Relaxed point defects in BaAgP (P63/mmc)

Each is one defect in a periodic cell, named by the atoms that it adds and removes. Nearby atoms may have rearranged, and its site needn't be the most stable one. Unless it was free, the lattice is the bulk crystal's, which may come from another functional.

One Ag vacancy (Ag19Ba20P20), relaxed in r2SCAN:
59
Lattice="-6.7525 -3.8986 8.947 -11.2542 3.8986 0 -27.0101 0 -8.947" pbc="T T T"
Ba -27.015 -0.006 -8.93
Ag -33.765 1.302 -6.713
Ag -29.263 1.3 -6.687
Ag -24.76 1.298 -6.683
P -36.021 2.601 -6.702
P -31.5 2.608 -6.702
Ba -31.521 -0.013 -4.474
Ba -22.487 -0.004 -4.468
Ba -17.925 -0.043 -4.363
Ba -13.58 -0.048 -4.358
Ba -27.01 0.085 -4.362
P -31.535 -2.627 -2.237
Ag -33.757 -1.306 -2.235
Ag -29.291 -1.331 -2.235
Ag -24.738 -1.323 -2.236
Ag -20.282 -1.317 -2.234
P -29.349 1.238 -2.236
P -24.673 1.248 -2.234
P -38.272 1.304 -2.237
P -33.775 1.271 -2.238
P -20.22 1.296 -2.235
P -11.257 1.295 -2.24
P -15.745 1.406 -2.239
Ag -22.465 2.583 -2.236
Ag -17.996 2.64 -2.235
Ba -17.92 -0.055 -0.11
Ba -13.578 -0.047 -0.114
Ba -27.014 0.086 -0.101
Ba -40.514 0.012 0.013
Ba -36.015 0.01 0.018
Ba -31.52 -0.012 0.012
Ba -22.493 -0.011 -0.004
Ba -9.008 -0.002 0.001
Ba -4.497 0.015 -0.004
Ag -26.99 -2.584 2.242
Ag -18.029 -2.619 2.245
P -29.255 -1.301 2.243
P -24.754 -1.297 2.24
P -20.249 -1.309 2.243
P -15.759 -1.306 2.217
P -11.253 -1.293 2.219
P -6.75 -1.307 2.218
Ag -24.761 1.302 2.212
Ag -20.24 1.283 2.202
Ag -15.758 1.294 2.21
Ag -11.28 1.31 2.23
P -13.506 2.598 2.237
Ag -22.508 -2.601 2.261
P -33.762 -1.303 2.267
Ba -27.007 -0.005 4.461
Ba -22.503 0.017 4.469
Ba -18.012 -0.01 4.455
Ba -13.508 0.006 4.456
Ba -9.012 0.004 4.459
P -13.517 -2.569 6.707
P -8.994 -2.57 6.711
Ag -20.239 -1.259 6.71
Ag -15.763 -1.305 6.71
Ag -11.252 -1.288 6.711
